Relaxed crystal structures

K4TlI5 (I4/m), relaxed in r2SCAN+rVV10:
{"group": "I4/m", "cell": {"a": 11.067, "c": 6.992}, "sites": [["K", "8h", 0.2006, 0.3991, 0], ["Tl", "2a", 0, 0, 0], ["I", "2b", 0, 0, 0.5], ["I", "8h", 0.0998, 0.6994, 0]]}

K2SbI6 (P21/c), relaxed in r2SCAN+rVV10:
{"group": "P2_1/c", "cell": {"a": 7.939, "b": 8.194, "c": 13.7, "beta": 124.8}, "sites": [["K", "4e", 0.2784, 0.0803, 0.754], ["Sb", "2a", 0, 0, 0], ["I", "4e", 0.1699, 0.0001, 0.2541], ["I", "4e", 0.2306, 0.6991, 0.0339], ["I", "4e", 0.3453, 0.2011, 0.0452]]}

K2PtI5 (P4/m), relaxed in r2SCAN+rVV10:
{"group": "P4/m", "cell": {"a": 7.587, "c": 11.441}, "sites": [["K", "4i", 0, 0.5, 0.2569], ["Pt", "1a", 0, 0, 0], ["Pt", "1b", 0, 0, 0.5], ["I", "2g", 0, 0, 0.2393], ["I", "4j", 0.2947, 0.1977, 0], ["I", "4k", 0.2048, 0.2843, 0.5]]}

K2PdI6 (Fm-3m), relaxed in r2SCAN+rVV10:
{"group": "Fm-3m", "cell": {"a": 11.042}, "sites": [["K", "8c", 0.25, 0.25, 0.25], ["Pd", "4a", 0, 0, 0], ["I", "24e", 0.2437, 0, 0]]}

K2PdI6 (I4/m), relaxed in r2SCAN+rVV10:
{"group": "I4/m", "cell": {"a": 7.438, "c": 11.872}, "sites": [["K", "4d", 0, 0.5, 0.25], ["Pd", "2a", 0, 0, 0], ["I", "4e", 0, 0, 0.2278], ["I", "8h", 0.3059, 0.1981, 0]]}
